Relaxed structures: I-42m Cu2ZnGeSe4(103) on P63/mmc K3P(0001)

2 cells of Cu2ZnGeSe4(103) on 4 of K3P(0001), with [010] along [11-20]; the film is strained by +1.4% and −2.6% in the plane and +0.2% along its normal. The learned potential PET-MAD placed the film on the substrate, for up to three pairs of terminations. DFT then relaxed up to 6 Å on each side of the interface, with the rest of the substrate held and the rest of the film rigid, and the same atoms of each slab alone.

The interface (32 Cu, 16 Ge, 60 K, 20 P, 64 Se and 16 Zn atoms), relaxed in r2SCAN+rVV10:
208
Lattice="5.6418 0 0 0 19.5437 0 0 0 64" pbc="T T F"
K 0.009 3.259 7.505
K 2.83 8.145 7.505
K 0.009 13.031 7.505
K 2.83 17.917 7.505
K 0.009 -0.001 9.248
K 2.83 4.884 9.248
K 0.009 9.77 9.248
K 2.83 14.656 9.248
P 2.817 1.619 9.263
P 5.638 6.505 9.263
P 2.817 11.39 9.263
P 5.638 16.276 9.263
K 5.641 3.256 10.957
K 2.82 8.141 10.957
K 5.641 13.027 10.957
K 2.82 17.913 10.957
K 2.821 1.629 12.586
K 0 6.515 12.586
K 2.821 11.4 12.586
K 0 16.286 12.586
K 0 0 14.27
P 0 3.257 14.27
K 2.821 4.886 14.27
P 2.821 8.143 14.27
K 0 9.772 14.27
P 0 13.029 14.27
K 2.821 14.658 14.27
P 2.821 17.915 14.27
K 2.821 1.629 15.953
K 0 6.515 15.953
K 2.821 11.4 15.953
K 0 16.286 15.953
K 0 3.257 17.57
K 2.821 8.143 17.57
K 0 13.029 17.57
K 2.821 17.915 17.57
K 0 0 19.253
P 2.821 1.629 19.253
K 2.821 4.886 19.253
P 0 6.515 19.253
K 0 9.772 19.253
P 2.821 11.4 19.253
K 2.821 14.658 19.253
P 0 16.286 19.253
K 0 3.257 20.936
K 2.821 8.143 20.936
K 0 13.029 20.936
K 2.821 17.915 20.936
K 2.821 1.629 22.553
K 0 6.515 22.553
K 2.821 11.4 22.553
K 0 16.286 22.553
K 0 0 24.237
P 0 3.257 24.237
K 2.821 4.886 24.237
P 2.821 8.143 24.237
K 0 9.772 24.237
P 0 13.029 24.237
K 2.821 14.658 24.237
P 2.821 17.915 24.237
K 2.821 1.629 25.92
K 0 6.515 25.92
K 2.821 11.4 25.92
K 0 16.286 25.92
K 2.953 8.118 27.723
K 0.187 3.345 27.752
K 5.495 13.027 27.839
K 2.674 17.823 27.944
P 0.526 6.412 28.905
P 5.361 16.122 28.938
P 2.688 1.708 29.124
P 2.739 11.356 29.33
K 5.56 19.535 29.496
K 5.578 9.634 29.618
K 3.49 4.977 29.72
K 2.475 14.66 29.705
Se 2.777 0.186 30.897
Cu 2.559 11.122 31.449
K 1.653 7.25 31.699
K 4.442 17.067 31.762
K 5.111 13.014 31.912
K 1.715 3.116 32.046
Se 4.952 9.167 32.764
Se 4.925 5.187 32.915
Se 2.105 15.113 32.924
Cu 1.553 19.509 32.881
Se 2.278 11.352 33.816
Zn 1.353 17.263 33.811
Se 5.383 1.251 33.886
Zn 4.163 7.196 33.931
Cu 4.347 3.348 34.233
Cu 1.402 13.447 34.376
Ge 3.339 19.163 34.396
Ge 0.832 9.491 34.548
Cu 0.572 5.321 34.991
Se 2 7.351 35.006
Cu 3.299 15.265 35.012
Se 4.762 17.2 34.962
Se 2.33 3.644 35.523
Se 5.03 13.572 35.6
Zn 0.813 1.72 36.019
Zn 3.627 11.601 35.973
Se 5.018 9.659 36.488
Se 2.221 19.375 36.556
Cu 3.638 7.716 36.715
Cu 0.734 17.524 36.689
Se 5.073 5.85 37.079
Se 2.188 15.672 37.103
Ge 3.621 3.997 37.55
Ge 0.795 13.796 37.564
Se 5.034 2.114 38.001
Se 2.213 11.886 38.001
Cu 3.625 0.231 38.338
Cu 0.804 10.003 38.338
Se 2.272 8.173 38.691
Se 5.093 17.945 38.691
Zn 0.8 6.255 39.099
Zn 3.621 16.027 39.099
Se 2.274 4.34 39.515
Se 5.095 14.111 39.515
Cu 0.807 2.508 39.873
Cu 3.628 12.28 39.873
Se 2.208 0.622 40.207
Se 5.028 10.394 40.207
Ge 3.631 8.504 40.648
Ge 0.81 18.276 40.648
Se 5.034 6.621 41.093
Se 2.213 16.393 41.093
Cu 3.625 4.738 41.431
Cu 0.804 14.51 41.431
Se 5.093 2.908 41.784
Se 2.272 12.68 41.784
Zn 3.621 0.99 42.192
Zn 0.8 10.762 42.192
Se 2.274 8.846 42.608
Se 5.095 18.618 42.608
Cu 0.807 7.015 42.966
Cu 3.628 16.786 42.966
Se 2.208 5.129 43.299
Se 5.028 14.901 43.299
Ge 0.81 3.239 43.741
Ge 3.631 13.011 43.741
Se 2.213 1.356 44.186
Se 5.034 11.128 44.186
Cu 3.625 9.245 44.524
Cu 0.804 19.017 44.524
Se 5.093 7.415 44.877
Se 2.272 17.186 44.877
Zn 3.621 5.497 45.285
Zn 0.8 15.269 45.285
Se 5.095 3.581 45.7
Se 2.274 13.353 45.7
Cu 3.628 1.75 46.058
Cu 0.807 11.521 46.058
Se 2.208 9.636 46.392
Se 5.028 19.407 46.392
Ge 0.81 7.746 46.834
Ge 3.631 17.518 46.834
Se 2.213 5.862 47.279
Se 5.034 15.634 47.279
Cu 0.804 3.98 47.617
Cu 3.625 13.752 47.617
Se 2.272 2.15 47.97
Se 5.093 11.921 47.97
Zn 0.8 0.232 48.378
Zn 3.621 10.004 48.378
Se 5.095 8.088 48.793
Se 2.274 17.86 48.793
Cu 3.628 6.256 49.151
Cu 0.807 16.028 49.151
Se 5.028 4.371 49.485
Se 2.208 14.143 49.485
Ge 3.631 2.481 49.926
Ge 0.81 12.253 49.926
Se 5.034 0.598 50.372
Se 2.213 10.369 50.372
Cu 0.804 8.487 50.709
Cu 3.625 18.259 50.709
Se 2.272 6.656 51.063
Se 5.093 16.428 51.063
Zn 0.802 4.731 51.473
Zn 3.623 14.502 51.473
Se 2.247 2.787 51.881
Se 5.067 12.558 51.881
Cu 0.781 0.943 52.291
Cu 3.602 10.715 52.291
Se 5.048 8.842 52.586
Se 2.227 18.614 52.586
Ge 3.638 6.967 53.031
Ge 0.818 16.738 53.031
Se 4.947 4.992 53.401
Se 2.127 14.764 53.401
Cu 3.385 3.204 53.958
Cu 0.564 12.976 53.958
Se 5 1.37 54.17
Se 2.18 11.142 54.17
Zn 0.878 9.028 54.595
Zn 3.699 18.8 54.595
Cu 1.173 5.266 54.724
Cu 3.994 15.038 54.724
Se 2.422 7.216 55.038
Se 5.243 16.988 55.038
Ge 1.278 1.524 55.52
Ge 4.099 11.296 55.52
Se 2.154 3.588 55.98
Se 4.975 13.36 55.98
Se 5.051 9.496 56.499
Se 2.23 19.268 56.499

The strained slab of I-42m Cu2ZnGeSe4(103) alone (32 Cu, 16 Ge, 64 Se and 16 Zn atoms), relaxed in r2SCAN+rVV10:
128
Lattice="5.6418 0 0 0 19.5437 0 0 0 38.4" pbc="T T F"
Se 5.373 8.963 7.182
Se 2.553 18.735 7.182
Se 5.269 5.117 7.541
Se 2.449 14.888 7.54
Cu 0.958 0.607 7.823
Cu 3.779 10.378 7.822
Zn 4.132 7.056 8.161
Zn 1.312 16.828 8.162
Se 4.91 1.651 8.831
Se 2.089 11.423 8.831
Cu 3.937 3.91 8.903
Cu 1.116 13.682 8.903
Ge 0.916 9.35 9.225
Ge 3.738 19.122 9.225
Se 2.182 7.343 9.615
Se 5.003 17.115 9.615
Cu 0.474 5.532 9.712
Cu 3.295 15.303 9.712
Se 2.18 3.81 10.378
Se 5.002 13.582 10.378
Zn 0.85 1.779 10.744
Zn 3.671 11.551 10.744
Se 5.104 9.593 11.144
Se 2.283 19.365 11.144
Cu 3.615 7.75 11.468
Cu 0.794 17.522 11.469
Se 5.056 5.892 11.836
Se 2.235 15.664 11.836
Ge 3.641 4.011 12.287
Ge 0.82 13.783 12.287
Se 5.048 2.096 12.729
Se 2.227 11.868 12.729
Cu 3.638 0.213 13.066
Cu 0.817 9.985 13.066
Se 2.285 8.155 13.419
Se 5.106 17.927 13.419
Zn 0.813 6.237 13.827
Zn 3.634 16.009 13.827
Se 2.287 4.322 14.243
Se 5.108 14.094 14.243
Cu 0.82 2.49 14.601
Cu 3.641 12.262 14.601
Se 2.221 0.604 14.934
Se 5.042 10.376 14.934
Ge 3.644 8.486 15.376
Ge 0.823 18.258 15.376
Se 5.048 6.603 15.821
Se 2.227 16.375 15.821
Cu 3.638 4.72 16.159
Cu 0.817 14.492 16.159
Se 5.106 2.89 16.512
Se 2.285 12.662 16.512
Zn 3.634 0.972 16.92
Zn 0.813 10.744 16.92
Se 2.287 8.829 17.335
Se 5.108 18.6 17.335
Cu 0.82 6.997 17.693
Cu 3.641 16.769 17.693
Se 2.221 5.111 18.027
Se 5.042 14.883 18.027
Ge 0.823 3.221 18.469
Ge 3.644 12.993 18.469
Se 2.227 1.338 18.914
Se 5.048 11.11 18.914
Cu 3.638 9.227 19.251
Cu 0.817 18.999 19.251
Se 5.106 7.397 19.605
Se 2.285 17.169 19.605
Zn 3.634 5.479 20.013
Zn 0.813 15.251 20.013
Se 5.108 3.564 20.428
Se 2.287 13.335 20.428
Cu 3.641 1.732 20.786
Cu 0.82 11.504 20.786
Se 2.221 9.618 21.12
Se 5.042 19.39 21.12
Ge 0.823 7.728 21.561
Ge 3.644 17.5 21.561
Se 2.227 5.845 22.007
Se 5.048 15.617 22.007
Cu 0.817 3.962 22.344
Cu 3.638 13.734 22.344
Se 2.285 2.132 22.698
Se 5.106 11.904 22.698
Zn 0.813 0.214 23.105
Zn 3.634 9.986 23.105
Se 5.108 8.07 23.521
Se 2.287 17.842 23.521
Cu 3.641 6.239 23.879
Cu 0.82 16.01 23.879
Se 5.042 4.353 24.213
Se 2.221 14.125 24.213
Ge 3.644 2.463 24.654
Ge 0.823 12.235 24.654
Se 5.048 0.58 25.1
Se 2.227 10.351 25.1
Cu 0.817 8.469 25.437
Cu 3.638 18.241 25.437
Se 2.285 6.638 25.79
Se 5.106 16.41 25.79
Zn 0.815 4.713 26.201
Zn 3.636 14.485 26.201
Se 2.26 2.769 26.608
Se 5.081 12.54 26.608
Cu 0.794 0.925 27.019
Cu 3.615 10.697 27.019
Se 5.061 8.824 27.313
Se 2.24 18.596 27.313
Ge 3.652 6.949 27.758
Ge 0.831 16.721 27.758
Se 4.961 4.975 28.128
Se 2.14 14.746 28.128
Cu 3.398 3.186 28.686
Cu 0.577 12.958 28.686
Se 5.014 1.352 28.898
Se 2.193 11.124 28.898
Zn 0.891 9.011 29.323
Zn 3.712 18.782 29.323
Cu 1.187 5.248 29.452
Cu 4.007 15.02 29.452
Se 2.436 7.198 29.766
Se 5.256 16.97 29.766
Ge 1.291 1.506 30.248
Ge 4.112 11.278 30.248
Se 2.167 3.571 30.708
Se 4.988 13.342 30.708
Se 5.064 9.478 31.227
Se 2.243 19.25 31.227

The interface (32 Cu, 16 Ge, 60 K, 20 P, 64 Se and 16 Zn atoms), relaxed in r2SCAN+rVV10:
208
Lattice="5.6418 0 0 0 19.5437 0 0 0 64" pbc="T T F"
K 0.009 3.259 7.501
K 2.83 8.145 7.501
K 0.009 13.031 7.501
K 2.83 17.917 7.501
K 0.009 -0.001 9.244
K 2.83 4.884 9.244
K 0.009 9.77 9.244
K 2.83 14.656 9.244
P 2.817 1.619 9.26
P 5.638 6.505 9.26
P 2.817 11.39 9.26
P 5.638 16.276 9.26
K 5.641 3.256 10.953
K 2.82 8.141 10.953
K 5.641 13.027 10.953
K 2.82 17.913 10.953
K 2.821 1.629 12.583
K 0 6.515 12.583
K 2.821 11.4 12.583
K 0 16.286 12.583
K 0 0 14.266
P 0 3.257 14.266
K 2.821 4.886 14.266
P 2.821 8.143 14.266
K 0 9.772 14.266
P 0 13.029 14.266
K 2.821 14.658 14.266
P 2.821 17.915 14.266
K 2.821 1.629 15.95
K 0 6.515 15.95
K 2.821 11.4 15.95
K 0 16.286 15.95
K 0 3.257 17.566
K 2.821 8.143 17.566
K 0 13.029 17.566
K 2.821 17.915 17.566
K 0 0 19.25
P 2.821 1.629 19.25
K 2.821 4.886 19.25
P 0 6.515 19.25
K 0 9.772 19.25
P 2.821 11.4 19.25
K 2.821 14.658 19.25
P 0 16.286 19.25
K 0 3.257 20.933
K 2.821 8.143 20.933
K 0 13.029 20.933
K 2.821 17.915 20.933
K 2.821 1.629 22.55
K 0 6.515 22.55
K 2.821 11.4 22.55
K 0 16.286 22.55
K 0 0 24.233
P 0 3.257 24.233
K 2.821 4.886 24.233
P 2.821 8.143 24.233
K 0 9.772 24.233
P 0 13.029 24.233
K 2.821 14.658 24.233
P 2.821 17.915 24.233
K 2.821 1.629 25.916
K 0 6.515 25.916
K 2.821 11.4 25.916
K 0 16.286 25.916
K 2.921 18.057 27.48
K 5.557 12.935 27.65
K 0.038 3.315 28.049
K 2.671 8.107 28.876
P 5.619 16.445 28.872
P 3.181 1.55 29.096
P 2.661 11.583 29.084
K 2.648 14.779 29.162
K 0.47 0.049 29.684
P 5.517 6.43 29.797
K 5.432 9.981 29.88
K 2.545 4.616 30.524
K 3.461 17.875 30.767
K 5.217 14.256 31.19
Se 5.089 5.757 32.037
K 4.388 1.961 32.222
K 2.079 11.581 32.33
Ge 3.433 7.745 32.394
Se 2.292 15.416 32.459
Ge 0.604 17.317 32.635
Se 5.018 9.558 32.992
Se 2.027 19.324 33.097
Se 2.31 3.648 33.954
Se 5.143 13.26 34.148
Zn 0.846 5.675 34.192
Cu 1.229 1.6 34.285
Cu 4.22 11.118 34.511
Zn 3.628 15.249 34.464
Se 2.318 7.515 34.659
Se 5.061 17.183 34.813
Cu 0.643 9.239 34.981
Cu 3.5 19 34.956
Se 4.931 1.341 35.537
Se 2.148 11.042 35.617
Ge 3.667 3.368 35.926
Ge 0.893 13.057 36.051
Se 5.088 5.25 36.262
Se 2.198 15.002 36.437
Cu 3.576 7.067 36.637
Cu 0.793 16.906 36.712
Se 5.092 8.87 37.045
Se 2.284 18.704 37.039
Zn 0.825 1.069 37.482
Zn 3.687 10.787 37.523
Se 2.281 3.025 37.874
Se 5.079 12.764 37.936
Cu 0.813 4.844 38.246
Cu 3.634 14.616 38.246
Se 2.213 6.73 38.58
Se 5.034 16.502 38.58
Ge 0.816 8.62 39.021
Ge 3.636 18.392 39.021
Se 5.04 0.731 39.466
Se 2.219 10.503 39.466
Cu 3.631 2.614 39.804
Cu 0.81 12.386 39.804
Se 5.098 4.444 40.157
Se 2.277 14.216 40.157
Zn 3.627 6.362 40.565
Zn 0.806 16.134 40.565
Se 5.101 8.278 40.981
Se 2.28 18.049 40.981
Cu 0.813 0.338 41.339
Cu 3.634 10.109 41.339
Se 2.213 2.223 41.672
Se 5.034 11.995 41.672
Ge 0.816 4.113 42.114
Ge 3.636 13.885 42.114
Se 2.219 5.996 42.559
Se 5.04 15.768 42.559
Cu 0.81 7.879 42.897
Cu 3.631 17.651 42.897
Se 2.277 9.709 43.25
Se 5.098 19.481 43.25
Zn 3.627 1.855 43.658
Zn 0.806 11.627 43.658
Se 5.101 3.771 44.073
Se 2.28 13.543 44.073
Cu 3.634 5.603 44.431
Cu 0.813 15.374 44.431
Se 5.034 7.488 44.765
Se 2.213 17.26 44.765
Ge 3.636 9.378 45.207
Ge 0.816 19.15 45.207
Se 2.219 1.49 45.652
Se 5.04 11.261 45.652
Cu 0.81 3.372 45.989
Cu 3.631 13.144 45.989
Se 2.277 5.203 46.343
Se 5.098 14.974 46.343
Zn 0.806 7.12 46.751
Zn 3.627 16.892 46.751
Se 2.28 9.036 47.166
Se 5.101 18.808 47.166
Cu 3.634 1.096 47.524
Cu 0.813 10.868 47.524
Se 5.034 2.982 47.858
Se 2.213 12.753 47.858
Ge 3.636 4.871 48.299
Ge 0.816 14.643 48.299
Se 5.04 6.755 48.745
Se 2.219 16.526 48.745
Cu 3.631 8.637 49.082
Cu 0.81 18.409 49.082
Se 2.277 0.696 49.436
Se 5.098 10.468 49.436
Zn 0.806 2.613 49.843
Zn 3.627 12.385 49.843
Se 2.28 4.529 50.259
Se 5.101 14.301 50.259
Cu 0.813 6.361 50.617
Cu 3.634 16.133 50.617
Se 2.213 8.246 50.951
Se 5.034 18.018 50.951
Ge 3.636 0.364 51.392
Ge 0.816 10.136 51.392
Se 5.036 2.259 51.827
Se 2.215 12.031 51.827
Cu 3.591 4.11 52.23
Cu 0.771 13.882 52.23
Se 5.089 5.954 52.531
Se 2.268 15.726 52.531
Zn 3.673 7.911 52.928
Zn 0.852 17.683 52.928
Se 2.167 0.176 53.281
Se 4.988 9.947 53.281
Cu 0.442 1.899 53.96
Cu 3.263 11.671 53.96
Se 2.16 3.711 54.082
Se 4.981 13.482 54.082
Ge 0.896 5.713 54.458
Ge 3.717 15.485 54.458
Cu 3.924 0.257 54.768
Se 2.084 7.775 54.821
Cu 1.103 10.029 54.768
Se 4.905 17.546 54.821
Zn 4.125 3.424 55.533
Zn 1.304 13.196 55.533
Cu 3.769 6.726 55.831
Cu 0.948 16.498 55.831
Se 5.247 1.472 56.134
Se 2.426 11.244 56.134
Se 5.37 5.334 56.502
Se 2.549 15.105 56.502

The strained slab of I-42m Cu2ZnGeSe4(103) alone (32 Cu, 16 Ge, 64 Se and 16 Zn atoms), relaxed in r2SCAN+rVV10:
128
Lattice="5.6418 0 0 0 19.5437 0 0 0 38.4" pbc="T T F"
Se 5.062 5.894 7.195
Se 2.242 15.666 7.195
Se 4.969 9.752 7.699
Se 2.148 19.523 7.699
Ge 4.087 7.685 8.174
Ge 1.266 17.456 8.174
Se 2.417 3.615 8.63
Se 5.238 13.387 8.63
Cu 1.164 1.665 8.935
Cu 3.985 11.437 8.935
Zn 0.861 5.4 9.099
Zn 3.682 15.172 9.099
Se 2.171 7.526 9.528
Se 4.992 17.298 9.528
Cu 0.557 9.349 9.698
Cu 3.378 19.121 9.698
Se 4.936 1.366 10.249
Se 2.115 11.138 10.249
Ge 3.625 3.342 10.649
Ge 0.804 13.114 10.649
Se 5.043 5.215 11.106
Se 2.222 14.987 11.106
Cu 3.601 7.094 11.382
Cu 0.78 16.866 11.382
Se 5.072 8.933 11.787
Se 2.251 18.704 11.787
Zn 0.788 1.093 12.191
Zn 3.609 10.865 12.191
Se 2.262 3.017 12.612
Se 5.083 12.788 12.612
Cu 0.81 4.861 12.97
Cu 3.631 14.633 12.97
Se 2.21 6.747 13.304
Se 5.031 16.518 13.304
Ge 0.812 8.636 13.745
Ge 3.633 18.408 13.745
Se 5.037 0.748 14.191
Se 2.216 10.52 14.191
Cu 3.628 2.631 14.528
Cu 0.807 12.402 14.528
Se 5.095 4.461 14.881
Se 2.274 14.233 14.881
Zn 3.624 6.378 15.289
Zn 0.803 16.15 15.289
Se 5.098 8.294 15.705
Se 2.277 18.066 15.705
Cu 0.81 0.354 16.063
Cu 3.631 10.126 16.063
Se 2.21 2.24 16.396
Se 5.031 12.012 16.396
Ge 0.812 4.13 16.838
Ge 3.633 13.901 16.838
Se 2.216 6.013 17.283
Se 5.037 15.785 17.283
Cu 0.807 7.896 17.621
Cu 3.628 17.667 17.621
Se 2.274 9.726 17.974
Se 5.095 19.498 17.974
Zn 3.624 1.872 18.382
Zn 0.803 11.643 18.382
Se 5.098 3.787 18.798
Se 2.277 13.559 18.798
Cu 3.631 5.619 19.156
Cu 0.81 15.391 19.156
Se 5.031 7.505 19.489
Se 2.21 17.277 19.489
Ge 3.633 9.395 19.931
Ge 0.812 19.166 19.931
Se 2.216 1.506 20.376
Se 5.037 11.278 20.376
Cu 0.807 3.389 20.714
Cu 3.628 13.161 20.714
Se 2.274 5.219 21.067
Se 5.095 14.991 21.067
Zn 0.803 7.137 21.475
Zn 3.624 16.909 21.475
Se 2.277 9.052 21.89
Se 5.098 18.824 21.89
Cu 3.631 1.112 22.248
Cu 0.81 10.884 22.248
Se 5.031 2.998 22.582
Se 2.21 12.77 22.582
Ge 3.633 4.888 23.024
Ge 0.812 14.66 23.024
Se 5.037 6.771 23.469
Se 2.216 16.543 23.469
Cu 3.628 8.654 23.806
Cu 0.807 18.426 23.806
Se 2.274 0.712 24.16
Se 5.095 10.484 24.16
Zn 0.803 2.63 24.568
Zn 3.624 12.402 24.568
Se 2.277 4.545 24.983
Se 5.098 14.317 24.983
Cu 0.81 6.377 25.341
Cu 3.631 16.149 25.341
Se 2.21 8.263 25.675
Se 5.031 18.035 25.675
Ge 3.633 0.381 26.116
Ge 0.812 10.153 26.116
Se 5.033 2.275 26.551
Se 2.212 12.047 26.551
Cu 3.588 4.126 26.954
Cu 0.768 13.898 26.954
Se 5.086 5.971 27.255
Se 2.265 15.742 27.255
Zn 3.67 7.928 27.652
Zn 0.849 17.7 27.652
Se 2.164 0.192 28.005
Se 4.985 9.964 28.005
Cu 0.439 1.916 28.684
Cu 3.26 11.688 28.684
Se 2.157 3.727 28.807
Se 4.978 13.499 28.807
Ge 0.893 5.73 29.182
Ge 3.714 15.502 29.182
Cu 3.921 0.274 29.492
Se 2.081 7.791 29.545
Cu 1.1 10.046 29.492
Se 4.902 17.563 29.545
Zn 4.122 3.441 30.257
Zn 1.301 13.213 30.257
Cu 3.766 6.743 30.556
Cu 0.945 16.515 30.556
Se 5.244 1.489 30.858
Se 2.423 11.261 30.858
Se 5.367 5.35 31.226
Se 2.546 15.122 31.226
